Relaxed structures from a DFT study of Sb on Si's site at the coherent twin boundary on (111) in Si (Fd-3m)

They can include metastable forms, forms that only their symmetry keeps from distorting, and reference structures, such as a clean host or a free molecule. Many lattices were held, and may come from another functional. Learned potentials proposed many of the starting structures, and made any amorphous part.

A periodic cell with the fault and a point defect at one site (1 Sb and 287 Si atoms, charge +1), relaxed in r2SCAN:
288
Lattice="11.54 -6.6626 0 0 13.3252 0 0 0 37.7229" pbc="T T T"
Si 5.764 -3.328 2.322
Si 9.615 -3.33 2.326
Si 0 0 2.329
Si 3.848 0.001 2.326
Si 7.693 0 2.327
Si 1.924 3.332 2.326
Si 5.775 3.335 2.322
Si 9.616 3.33 2.326
Si 0 6.656 2.322
Si 3.847 6.663 2.327
Si 7.692 6.663 2.327
Si 1.924 9.993 2.326
Si 7.687 -4.438 3.099
Si 1.924 -1.111 3.11
Si 5.77 -1.109 3.111
Si 9.616 -1.111 3.111
Si 0 2.222 3.11
Si 3.853 2.225 3.099
Si 7.694 2.221 3.111
Si 1.924 5.552 3.111
Si 5.77 5.553 3.111
Si 9.616 5.552 3.11
Si 0 8.876 3.099
Si 3.846 8.883 3.111
Si 7.675 -4.431 5.449
Si 3.865 2.231 5.449
Si 0 8.863 5.449
Si 1.933 -1.116 5.466
Si 5.771 -1.108 5.466
Si 9.614 -1.11 5.466
Si 0 2.232 5.466
Si 7.694 2.219 5.466
Si 9.607 5.547 5.466
Si 1.925 5.552 5.466
Si 5.769 5.554 5.466
Si 3.845 8.882 5.466
Si 9.602 -5.543 6.212
Si 1.938 1.119 6.212
Si 0 11.087 6.212
Si 3.853 -2.224 6.253
Si 7.692 -2.217 6.254
Si 5.774 1.11 6.254
Si 9.615 1.108 6.254
Si 0 4.45 6.253
Si 3.848 4.445 6.254
Si 7.687 4.438 6.253
Si 1.926 7.77 6.254
Si 5.767 7.773 6.254
Si 9.451 -5.456 8.549
Si 2.088 1.206 8.549
Si 0 10.913 8.549
Si 3.85 -2.223 8.605
Si 7.674 -2.205 8.608
Si 5.793 1.119 8.608
Si 9.612 1.086 8.608
Si 0 4.445 8.605
Si 7.69 4.44 8.605
Si 3.866 4.458 8.608
Si 1.927 7.749 8.608
Si 5.746 7.782 8.608
Si 5.768 -3.33 9.412
Si 9.6 -3.285 9.417
Sb 0 0 9.412
Si 3.895 -0.009 9.417
Si 7.693 0 9.412
Si 5.772 3.333 9.411
Si 9.585 3.294 9.416
Si 1.94 3.377 9.417
Si 0 6.66 9.412
Si 3.847 6.663 9.412
Si 7.645 6.654 9.417
Si 1.955 9.957 9.417
Si 5.771 -3.332 11.785
Si 9.615 -3.323 11.791
Si 3.855 -0.003 11.791
Si 7.693 0 11.787
Si 1.925 3.34 11.791
Si 5.769 3.331 11.785
Si 9.61 3.326 11.791
Si 0 6.664 11.785
Si 3.847 6.663 11.787
Si 7.685 6.66 11.791
Si 1.93 9.988 11.791
Si 0 0 11.989
Si 9.582 -5.533 12.608
Si 3.85 -2.223 12.58
Si 7.689 -2.219 12.581
Si 1.957 1.13 12.608
Si 5.774 1.113 12.581
Si 9.617 1.106 12.581
Si 0 4.446 12.58
Si 3.851 4.444 12.581
Si 7.689 4.44 12.58
Si 1.923 7.768 12.581
Si 5.766 7.775 12.581
Si 0 11.065 12.608
Si 3.848 -2.222 14.934
Si 7.692 -2.22 14.935
Si 5.772 1.111 14.935
Si 9.616 1.109 14.935
Si 0 4.444 14.934
Si 3.848 4.443 14.935
Si 7.692 4.441 14.934
Si 1.924 7.772 14.935
Si 5.769 7.774 14.935
Si 9.606 -5.546 14.958
Si 1.934 1.117 14.958
Si 0 11.092 14.958
Si 7.683 -4.436 15.73
Si 1.927 -1.112 15.721
Si 5.77 -1.109 15.718
Si 9.616 -1.111 15.718
Si 0 2.225 15.721
Si 3.857 2.227 15.73
Si 7.694 2.221 15.718
Si 1.924 5.552 15.718
Si 5.77 5.553 15.718
Si 9.613 5.55 15.721
Si 0 8.872 15.73
Si 3.846 8.883 15.718
Si 7.69 -4.439 18.081
Si 1.924 -1.111 18.076
Si 5.77 -1.11 18.073
Si 9.617 -1.11 18.073
Si 0 2.222 18.076
Si 3.85 2.223 18.081
Si 7.693 2.221 18.073
Si 1.923 5.552 18.073
Si 5.77 5.552 18.073
Si 9.616 5.552 18.076
Si 0 8.879 18.081
Si 3.846 8.884 18.073
Si 5.767 -3.329 18.86
Si 9.616 -3.33 18.858
Si 0 0 18.856
Si 3.848 0 18.857
Si 7.693 0 18.855
Si 1.924 3.332 18.858
Si 5.773 3.333 18.86
Si 9.616 3.33 18.858
Si 0 6.659 18.86
Si 3.846 6.663 18.855
Si 7.692 6.663 18.858
Si 1.924 9.993 18.858
Si 5.768 -3.33 21.214
Si 9.617 -3.331 21.212
Si 0 0 21.211
Si 3.847 0 21.212
Si 7.693 0 21.21
Si 1.923 3.332 21.212
Si 5.771 3.332 21.214
Si 9.616 3.331 21.212
Si 0 6.661 21.214
Si 3.846 6.663 21.21
Si 7.693 6.663 21.212
Si 1.923 9.994 21.212
Si 9.616 -5.552 21.993
Si 3.846 -2.22 21.996
Si 7.693 -2.221 21.994
Si 1.923 1.111 21.993
Si 5.77 1.11 21.994
Si 9.616 1.11 21.994
Si 0 4.441 21.996
Si 3.847 4.442 21.994
Si 7.694 4.442 21.996
Si 1.923 7.773 21.994
Si 5.769 7.773 21.994
Si 0 11.104 21.993
Si 9.617 -5.552 24.348
Si 3.846 -2.22 24.349
Si 7.693 -2.22 24.348
Si 1.923 1.111 24.348
Si 5.77 1.111 24.348
Si 9.616 1.11 24.348
Si 0 4.441 24.349
Si 3.847 4.442 24.348
Si 7.694 4.442 24.349
Si 1.923 7.773 24.348
Si 5.77 7.773 24.348
Si 0 11.105 24.348
Si 7.693 -4.442 25.129
Si 1.923 -1.11 25.13
Si 5.77 -1.11 25.13
Si 9.616 -1.11 25.13
Si 0 2.221 25.13
Si 3.846 2.221 25.129
Si 7.693 2.221 25.13
Si 1.923 5.552 25.13
Si 5.77 5.552 25.13
Si 9.617 5.552 25.13
Si 0 8.884 25.129
Si 3.846 8.884 25.13
Si 7.693 -4.441 27.481
Si 1.923 -1.11 27.482
Si 5.77 -1.11 27.482
Si 9.617 -1.11 27.482
Si 0 2.221 27.482
Si 3.847 2.221 27.481
Si 7.693 2.221 27.482
Si 1.923 5.553 27.482
Si 5.77 5.552 27.482
Si 9.617 5.553 27.482
Si 0 8.884 27.481
Si 3.847 8.884 27.482
Si 5.77 -3.331 28.267
Si 9.616 -3.331 28.267
Si 0 0 28.267
Si 3.846 0 28.267
Si 7.693 0 28.267
Si 1.923 3.331 28.267
Si 5.77 3.331 28.267
Si 9.616 3.332 28.267
Si 0 6.663 28.267
Si 3.846 6.663 28.267
Si 7.693 6.663 28.267
Si 1.923 9.994 28.267
Si 5.77 -3.331 30.64
Si 9.616 -3.331 30.64
Si 0 0 30.639
Si 3.846 0 30.64
Si 7.693 0 30.639
Si 1.923 3.332 30.64
Si 5.769 3.332 30.64
Si 9.616 3.332 30.64
Si 0 6.663 30.64
Si 3.846 6.663 30.639
Si 7.693 6.663 30.64
Si 1.923 9.994 30.64
Si 7.693 -4.441 31.425
Si 1.923 -1.11 31.424
Si 5.77 -1.11 31.425
Si 9.616 -1.11 31.425
Si 0 2.221 31.424
Si 3.846 2.221 31.425
Si 7.693 2.221 31.425
Si 1.923 5.553 31.425
Si 5.77 5.553 31.425
Si 9.617 5.553 31.424
Si 0 8.884 31.425
Si 3.846 8.884 31.425
Si 7.693 -4.442 33.778
Si 1.922 -1.11 33.776
Si 5.77 -1.11 33.777
Si 9.616 -1.11 33.777
Si 0 2.22 33.776
Si 3.846 2.221 33.778
Si 7.693 2.221 33.777
Si 1.923 5.552 33.777
Si 5.769 5.552 33.777
Si 9.617 5.553 33.776
Si 0 8.884 33.778
Si 3.846 8.884 33.777
Si 9.617 -5.552 34.559
Si 3.846 -2.22 34.557
Si 7.693 -2.22 34.559
Si 1.923 1.111 34.559
Si 5.77 1.11 34.559
Si 9.616 1.111 34.559
Si 0 4.441 34.557
Si 3.846 4.442 34.559
Si 7.694 4.442 34.557
Si 1.923 7.773 34.559
Si 5.77 7.773 34.559
Si 0 11.105 34.559
Si 9.616 -5.552 36.913
Si 3.845 -2.22 36.91
Si 7.693 -2.22 36.913
Si 1.923 1.111 36.913
Si 5.77 1.111 36.913
Si 9.616 1.11 36.913
Si 0 4.441 36.91
Si 3.846 4.442 36.913
Si 7.694 4.443 36.91
Si 1.923 7.773 36.913
Si 5.769 7.773 36.913
Si 0 11.105 36.913
Si 5.768 -3.33 37.692
Si 9.617 -3.331 37.695
Si 0 0 37.697
Si 3.846 0 37.695
Si 7.693 0 37.696
Si 1.923 3.332 37.695
Si 5.772 3.333 37.692
Si 9.616 3.332 37.695
Si 0 6.66 37.692
Si 3.846 6.663 37.696
Si 7.693 6.662 37.695
Si 1.923 9.995 37.695

A periodic cell with the fault and a point defect at one site (1 Sb and 287 Si atoms, charge +1), relaxed in r2SCAN:
288
Lattice="11.54 -6.6626 0 0 13.3252 0 0 0 37.7229" pbc="T T T"
Si 9.605 -3.325 2.315
Si 3.85 -0.003 2.326
Si 7.693 0.001 2.328
Si 11.538 -0.001 2.328
Si 1.923 3.335 2.326
Si 5.78 3.337 2.315
Si 9.617 3.33 2.328
Si 3.847 6.662 2.328
Si 7.692 6.663 2.328
Si 11.536 6.66 2.326
Si 1.923 9.981 2.315
Si 5.769 9.993 2.328
Si 7.692 -4.442 3.113
Si 11.528 -4.436 3.088
Si 5.772 -1.112 3.113
Si 9.616 -1.11 3.112
Si 3.858 2.227 3.087
Si 7.694 2.221 3.113
Si 1.923 5.555 3.113
Si 5.77 5.553 3.112
Si 9.613 5.55 3.113
Si -0.001 8.882 3.112
Si 3.847 8.882 3.112
Si 1.923 12.201 3.087
Si 11.503 -4.422 5.439
Si 3.881 2.241 5.438
Si 1.922 12.172 5.438
Si 5.776 -1.115 5.468
Si 9.613 -1.109 5.468
Si 7.694 2.221 5.468
Si 11.538 2.217 5.468
Si 9.608 5.548 5.468
Si 1.922 5.56 5.468
Si 5.771 5.554 5.468
Si 3.846 8.88 5.468
Si 7.689 8.884 5.468
Si 1.922 1.11 6.051
Si 3.856 -2.225 6.254
Si 7.697 -2.224 6.261
Si 5.776 1.103 6.255
Si 9.615 1.11 6.258
Si 7.687 4.439 6.261
Si 11.529 4.438 6.254
Si 0.001 4.451 6.255
Si 3.843 4.451 6.255
Si 1.922 7.778 6.261
Si 5.769 7.773 6.258
Si 9.608 7.765 6.255
Si 7.693 -2.222 8.615
Si 11.505 -2.187 8.609
Sb 1.921 1.11 8.609
Si 5.815 1.121 8.609
Si 9.615 1.11 8.611
Si 7.69 4.44 8.615
Si 11.524 4.395 8.609
Si 3.877 4.476 8.609
Si 1.922 7.774 8.615
Si 5.768 7.772 8.611
Si 9.568 7.783 8.609
Si 3.859 11.058 8.609
Si 9.611 -3.33 9.422
Si 7.714 -0.007 9.415
Si 11.533 0.022 9.415
Si 5.772 3.333 9.422
Si 9.598 3.315 9.414
Si 3.85 6.685 9.415
Si 7.669 6.655 9.414
Si 1.922 9.989 9.421
Si 5.786 9.977 9.414
Si 4.007 -0.095 9.475
Si 1.922 3.518 9.476
Si 11.376 6.568 9.476
Si 9.614 -3.331 11.795
Si 3.866 -0.012 11.832
Si 7.696 -0.002 11.79
Si 11.537 0.004 11.79
Si 5.769 3.331 11.796
Si 9.611 3.327 11.789
Si 1.922 3.354 11.832
Si 3.846 6.667 11.79
Si 7.687 6.661 11.79
Si 11.518 6.65 11.832
Si 1.922 9.992 11.795
Si 5.772 9.99 11.789
Si 7.69 -2.221 12.581
Si 11.526 -2.211 12.594
Si 1.922 1.109 12.563
Si 5.784 1.115 12.595
Si 9.615 1.11 12.583
Si 7.693 4.442 12.581
Si 11.535 4.425 12.594
Si 3.857 4.452 12.594
Si 1.921 7.771 12.581
Si 5.768 7.773 12.583
Si 9.599 7.777 12.594
Si 3.848 11.088 12.594
Si 7.692 -2.221 14.935
Si 11.535 -2.216 14.944
Si 1.922 1.111 14.925
Si 5.775 1.112 14.944
Si 9.615 1.111 14.936
Si 3.85 4.446 14.944
Si 7.692 4.442 14.935
Si 11.537 4.436 14.944
Si 1.922 7.773 14.935
Si 5.769 7.773 14.936
Si 9.61 7.775 14.944
Si 3.847 11.099 14.944
Si 7.688 -4.439 15.723
Si 11.538 -4.442 15.714
Si 5.77 -1.111 15.72
Si 9.611 -1.108 15.723
Si 3.846 2.221 15.714
Si 7.696 2.223 15.724
Si 11.539 2.216 15.723
Si 1.922 5.554 15.72
Si 5.773 5.554 15.723
Si 9.614 5.551 15.72
Si 3.845 8.879 15.723
Si 1.922 12.214 15.714
Si 7.692 -4.44 18.076
Si 1.923 -1.108 18.07
Si 5.77 -1.11 18.074
Si 9.615 -1.109 18.076
Si 0.001 2.221 18.07
Si 3.845 2.221 18.07
Si 7.694 2.222 18.077
Si 1.923 5.553 18.074
Si 5.771 5.553 18.076
Si 9.616 5.553 18.074
Si 0 8.883 18.076
Si 3.846 8.883 18.076
Si 5.769 -3.331 18.858
Si 9.617 -3.331 18.854
Si -0.001 0.001 18.855
Si 3.846 0 18.855
Si 7.692 0.001 18.858
Si 1.923 3.332 18.855
Si 5.768 3.331 18.855
Si 9.617 3.332 18.858
Si -0.001 6.662 18.858
Si 3.846 6.662 18.858
Si 7.693 6.664 18.858
Si 1.923 9.996 18.854
Si 5.77 -3.33 21.212
Si 9.618 -3.331 21.209
Si 0.001 0.001 21.21
Si 3.846 0.001 21.209
Si 7.693 0.001 21.212
Si 1.924 3.332 21.209
Si 5.769 3.331 21.21
Si 9.617 3.333 21.212
Si 0 6.663 21.212
Si 3.847 6.663 21.212
Si 7.694 6.664 21.212
Si 1.924 9.996 21.209
Si 9.617 -5.551 21.993
Si 3.846 -2.219 21.993
Si 7.694 -2.221 21.992
Si 1.923 1.111 21.993
Si 5.77 1.111 21.993
Si 9.617 1.111 21.993
Si 0 4.442 21.993
Si 3.846 4.442 21.993
Si 7.692 4.442 21.992
Si 1.923 7.775 21.992
Si 5.77 7.774 21.993
Si 0 11.106 21.993
Si 9.618 -5.551 24.347
Si 3.848 -2.219 24.347
Si 7.695 -2.22 24.346
Si 1.924 1.111 24.347
Si 5.771 1.111 24.347
Si 9.618 1.111 24.347
Si 0.002 4.442 24.347
Si 3.847 4.442 24.347
Si 7.694 4.442 24.346
Si 1.924 7.775 24.346
Si 5.771 7.774 24.347
Si 0.001 11.106 24.347
Si 7.694 -4.441 25.128
Si 1.924 -1.11 25.129
Si 5.771 -1.11 25.128
Si 9.618 -1.11 25.128
Si 0.001 2.222 25.129
Si 3.847 2.222 25.129
Si 7.694 2.221 25.128
Si 1.924 5.554 25.128
Si 5.77 5.553 25.128
Si 9.617 5.553 25.128
Si 0.001 8.885 25.128
Si 3.848 8.885 25.128
Si 7.696 -4.441 27.48
Si 1.925 -1.109 27.481
Si 5.772 -1.11 27.48
Si 9.619 -1.11 27.48
Si 0.002 2.221 27.481
Si 3.848 2.221 27.481
Si 7.695 2.221 27.48
Si 1.925 5.553 27.48
Si 5.771 5.553 27.48
Si 9.618 5.553 27.48
Si 0.002 8.885 27.48
Si 3.848 8.885 27.48
Si 5.772 -3.331 28.265
Si 9.618 -3.331 28.266
Si 0.001 0.001 28.266
Si 3.849 0 28.266
Si 7.695 0 28.265
Si 1.925 3.332 28.266
Si 5.771 3.332 28.266
Si 9.618 3.332 28.265
Si 0.002 6.664 28.265
Si 3.848 6.664 28.265
Si 7.695 6.663 28.265
Si 1.925 9.995 28.266
Si 5.772 -3.331 30.638
Si 9.619 -3.331 30.639
Si 0.002 0 30.639
Si 3.848 0 30.639
Si 7.696 0 30.638
Si 1.925 3.331 30.639
Si 5.771 3.331 30.639
Si 9.618 3.331 30.638
Si 0.002 6.663 30.638
Si 3.848 6.663 30.638
Si 7.695 6.663 30.638
Si 1.925 9.995 30.639
Si 7.696 -4.442 31.423
Si 1.925 -1.109 31.425
Si 5.772 -1.11 31.423
Si 9.619 -1.11 31.423
Si 0.002 2.221 31.425
Si 3.848 2.221 31.425
Si 7.695 2.221 31.423
Si 1.925 5.553 31.423
Si 5.772 5.553 31.423
Si 9.619 5.553 31.422
Si 0.002 8.884 31.423
Si 3.849 8.884 31.423
Si 7.694 -4.442 33.775
Si 1.924 -1.11 33.777
Si 5.771 -1.11 33.774
Si 9.618 -1.11 33.776
Si 0.001 2.221 33.777
Si 3.847 2.221 33.777
Si 7.694 2.221 33.776
Si 1.924 5.552 33.774
Si 5.771 5.552 33.775
Si 9.618 5.552 33.774
Si 0.001 8.883 33.775
Si 3.848 8.884 33.775
Si 9.618 -5.553 34.557
Si 3.848 -2.221 34.557
Si 7.694 -2.22 34.555
Si 1.925 1.111 34.561
Si 5.771 1.11 34.557
Si 9.618 1.111 34.558
Si 0.002 4.442 34.557
Si 3.848 4.442 34.557
Si 7.696 4.442 34.555
Si 1.925 7.772 34.555
Si 5.771 7.773 34.558
Si 0.001 11.105 34.557
Si 9.616 -5.553 36.911
Si 3.848 -2.222 36.911
Si 7.69 -2.22 36.908
Si 1.923 1.11 36.915
Si 5.771 1.11 36.911
Si 9.617 1.11 36.912
Si 0 4.442 36.911
Si 3.847 4.442 36.911
Si 7.697 4.443 36.908
Si 1.924 7.769 36.908
Si 5.77 7.773 36.912
Si -0.001 11.103 36.911
Si 5.771 -3.332 37.696
Si 9.613 -3.329 37.686
Si 3.849 -0.001 37.694
Si 7.694 0 37.695
Si 1.924 3.333 37.694
Si 5.774 3.333 37.686
Si 9.617 3.331 37.695
Si 0 6.663 37.695
Si 3.847 6.663 37.695
Si 7.693 6.662 37.696
Si 1.924 9.989 37.686
Si -0.001 13.324 37.694

A periodic cell with the fault and a point defect at one site (1 Sb and 287 Si atoms, charge +1), relaxed in r2SCAN:
288
Lattice="11.54 -6.6626 0 0 13.3252 0 0 0 37.7229" pbc="T T T"
Si 9.598 -3.321 2.308
Si 3.856 -0.006 2.326
Si 7.695 0.001 2.326
Si 11.537 0 2.326
Si 1.923 3.343 2.326
Si 5.788 3.341 2.308
Si 9.617 3.328 2.326
Si 3.849 6.663 2.326
Si 7.691 6.664 2.326
Si 11.53 6.657 2.326
Si 1.923 9.973 2.308
Si 5.77 9.991 2.326
Si 11.524 -4.433 3.07
Si 5.777 -1.115 3.114
Si 9.616 -1.108 3.115
Si 3.862 2.23 3.071
Si 7.695 2.219 3.115
Si 11.538 2.219 3.115
Si 9.61 5.548 3.114
Si 1.923 5.56 3.114
Si 5.771 5.554 3.115
Si 3.848 8.882 3.115
Si 7.691 8.882 3.115
Si 1.923 12.196 3.07
Si 11.375 -4.347 5.408
Si 4.01 2.316 5.409
Si 1.923 12.025 5.408
Si 5.774 -1.113 5.468
Si 9.598 -1.096 5.471
Si 7.715 2.228 5.471
Si 11.535 2.198 5.471
Si 9.612 5.549 5.468
Si 1.923 5.557 5.468
Si 5.788 5.567 5.471
Si 3.85 8.861 5.471
Si 7.671 8.891 5.471
Si 7.692 -2.221 6.27
Si 11.525 -2.175 6.275
Sb 1.923 1.111 6.266
Si 5.816 1.1 6.274
Si 9.616 1.11 6.269
Si 7.694 4.442 6.269
Si 11.508 4.406 6.275
Si 3.861 4.487 6.275
Si 1.923 7.772 6.27
Si 5.77 7.773 6.269
Si 9.57 7.763 6.275
Si 3.878 11.069 6.274
Si 9.609 -5.545 8.629
Si 7.689 -2.219 8.623
Si 11.529 -2.218 8.629
Si 5.776 1.117 8.629
Si 9.616 1.11 8.622
Si 3.856 4.444 8.629
Si 7.696 4.443 8.623
Si 1.923 7.769 8.623
Si 5.769 7.773 8.622
Si 0.002 11.095 8.629
Si 3.843 11.095 8.629
Si 1.922 1.111 8.823
Si 9.61 -3.328 9.421
Si 3.88 -0.019 9.447
Si 7.696 -0.001 9.417
Si 11.538 0.003 9.417
Si 5.775 3.335 9.421
Si 9.614 3.329 9.417
Si 1.922 3.371 9.447
Si 11.505 6.643 9.446
Si 3.847 6.666 9.417
Si 7.69 6.662 9.417
Si 1.923 9.987 9.421
Si 5.771 9.991 9.417
Si 5.771 -3.332 11.792
Si 9.616 -3.332 11.795
Si 3.856 -0.006 11.816
Si 7.694 -0.001 11.792
Si 1.923 3.344 11.817
Si 5.769 3.331 11.795
Si 9.614 3.33 11.792
Si -0.001 6.665 11.792
Si 3.846 6.665 11.792
Si 7.691 6.661 11.792
Si 11.529 6.657 11.817
Si 1.923 9.995 11.795
Si 7.692 -2.221 12.58
Si 11.533 -2.215 12.588
Si 1.922 1.111 12.58
Si 5.777 1.112 12.588
Si 9.616 1.11 12.58
Si 3.852 4.448 12.588
Si 7.692 4.441 12.58
Si 11.537 4.434 12.588
Si 1.922 7.773 12.58
Si 5.769 7.773 12.58
Si 9.607 7.775 12.588
Si 3.848 11.096 12.588
Si 9.613 -5.551 14.939
Si 7.693 -2.221 14.934
Si 11.537 -2.219 14.939
Si 1.923 1.111 14.934
Si 5.772 1.112 14.939
Si 9.616 1.11 14.933
Si 3.848 4.444 14.939
Si 7.693 4.442 14.934
Si 1.923 7.773 14.934
Si 5.769 7.773 14.933
Si -0.001 11.102 14.939
Si 3.846 11.102 14.939
Si 7.69 -4.441 15.719
Si 11.539 -4.441 15.717
Si 1.923 -1.111 15.717
Si 5.77 -1.111 15.717
Si 9.614 -1.109 15.719
Si 3.847 2.221 15.717
Si 7.695 2.222 15.719
Si 1.922 5.553 15.717
Si 5.771 5.554 15.718
Si 9.615 5.552 15.717
Si -0.001 8.881 15.719
Si 3.846 8.881 15.719
Si 7.692 -4.441 18.072
Si 1.923 -1.11 18.071
Si 5.77 -1.11 18.071
Si 9.616 -1.11 18.072
Si 0 2.221 18.071
Si 3.846 2.221 18.071
Si 7.694 2.221 18.072
Si 1.923 5.552 18.072
Si 5.77 5.553 18.072
Si 9.616 5.552 18.072
Si 0 8.882 18.072
Si 3.846 8.883 18.072
Si 5.769 -3.331 18.855
Si 9.616 -3.331 18.853
Si -0.001 0 18.854
Si 3.846 0 18.854
Si 7.692 0 18.854
Si 1.923 3.331 18.854
Si 5.769 3.331 18.854
Si 9.617 3.331 18.854
Si -0.001 6.662 18.855
Si 3.846 6.662 18.854
Si 7.693 6.663 18.854
Si 1.923 9.994 18.853
Si 5.77 -3.331 21.209
Si 9.617 -3.332 21.208
Si 0 0 21.208
Si 3.847 0 21.208
Si 7.693 0 21.208
Si 1.923 3.331 21.208
Si 5.77 3.331 21.208
Si 9.617 3.331 21.208
Si 0 6.662 21.209
Si 3.847 6.662 21.208
Si 7.693 6.663 21.208
Si 1.923 9.994 21.207
Si 9.616 -5.552 21.99
Si 3.846 -2.221 21.99
Si 7.693 -2.221 21.99
Si 1.923 1.11 21.991
Si 5.77 1.11 21.99
Si 9.616 1.11 21.99
Si 0 4.442 21.991
Si 3.846 4.442 21.99
Si 7.693 4.442 21.99
Si 1.923 7.773 21.99
Si 5.77 7.773 21.99
Si 0 11.104 21.99
Si 9.617 -5.553 24.344
Si 3.847 -2.221 24.344
Si 7.694 -2.221 24.344
Si 1.924 1.11 24.345
Si 5.77 1.11 24.344
Si 9.617 1.11 24.344
Si 0.001 4.441 24.344
Si 3.847 4.441 24.344
Si 7.693 4.441 24.344
Si 1.924 7.773 24.344
Si 5.77 7.773 24.344
Si 0 11.104 24.344
Si 7.694 -4.442 25.126
Si 1.924 -1.111 25.126
Si 5.771 -1.111 25.126
Si 9.617 -1.111 25.126
Si 0 2.221 25.126
Si 3.847 2.221 25.126
Si 7.694 2.22 25.126
Si 1.924 5.552 25.126
Si 5.77 5.552 25.126
Si 9.616 5.552 25.126
Si 0 8.883 25.126
Si 3.847 8.883 25.126
Si 7.695 -4.442 27.478
Si 1.924 -1.11 27.478
Si 5.771 -1.111 27.478
Si 9.618 -1.111 27.478
Si 0.001 2.22 27.478
Si 3.847 2.22 27.478
Si 7.694 2.22 27.478
Si 1.924 5.552 27.478
Si 5.77 5.552 27.478
Si 9.617 5.552 27.478
Si 0.001 8.884 27.478
Si 3.848 8.884 27.478
Si 5.771 -3.332 28.263
Si 9.618 -3.332 28.264
Si 0.001 -0.001 28.263
Si 3.848 -0.001 28.263
Si 7.695 -0.001 28.263
Si 1.924 3.331 28.263
Si 5.77 3.331 28.264
Si 9.617 3.331 28.263
Si 0.001 6.663 28.263
Si 3.847 6.663 28.263
Si 7.694 6.662 28.263
Si 1.924 9.994 28.264
Si 5.772 -3.332 30.636
Si 9.618 -3.332 30.637
Si 0.001 0 30.636
Si 3.847 0 30.636
Si 7.695 -0.001 30.636
Si 1.924 3.33 30.636
Si 5.77 3.33 30.637
Si 9.617 3.33 30.636
Si 0.001 6.663 30.636
Si 3.847 6.663 30.636
Si 7.693 6.662 30.636
Si 1.924 9.994 30.637
Si 7.695 -4.443 31.422
Si 1.924 -1.11 31.422
Si 5.771 -1.111 31.419
Si 9.618 -1.111 31.422
Si 0.002 2.22 31.423
Si 3.847 2.22 31.422
Si 7.694 2.22 31.422
Si 1.924 5.551 31.419
Si 5.77 5.552 31.421
Si 9.618 5.552 31.419
Si 0.001 8.884 31.421
Si 3.848 8.884 31.421
Si 7.694 -4.443 33.774
Si 1.924 -1.111 33.775
Si 5.77 -1.111 33.77
Si 9.618 -1.111 33.774
Si 0.001 2.22 33.775
Si 3.847 2.22 33.775
Si 7.694 2.22 33.774
Si 1.924 5.55 33.77
Si 5.77 5.552 33.774
Si 9.618 5.552 33.77
Si 0 8.883 33.774
Si 3.847 8.883 33.773
Si 9.618 -5.554 34.555
Si 3.848 -2.221 34.555
Si 7.692 -2.22 34.551
Si 1.924 1.11 34.558
Si 5.77 1.109 34.555
Si 9.617 1.11 34.556
Si 0.002 4.441 34.555
Si 3.847 4.441 34.555
Si 7.696 4.442 34.551
Si 1.924 7.77 34.551
Si 5.771 7.773 34.556
Si 0 11.104 34.555
Si 7.688 -2.219 36.904
Si 1.923 1.11 36.913
Si 5.772 1.11 36.909
Si 9.617 1.11 36.91
Si -0.001 4.442 36.909
Si 3.848 4.443 36.909
Si 7.699 4.444 36.904
Si 1.923 7.766 36.904
Si 5.77 7.772 36.91
Si 9.615 7.772 36.909
Si -0.001 11.102 36.909
Si 3.847 11.102 36.909
Si 5.77 -3.332 37.694
Si 9.611 -3.328 37.681
Si 3.848 -0.001 37.693
Si 7.694 0 37.694
Si 1.924 3.332 37.693
Si 5.777 3.334 37.68
Si 9.617 3.33 37.694
Si 0 6.662 37.694
Si 3.847 6.662 37.694
Si 7.694 6.662 37.694
Si 1.923 9.986 37.68
Si -0.001 13.324 37.693
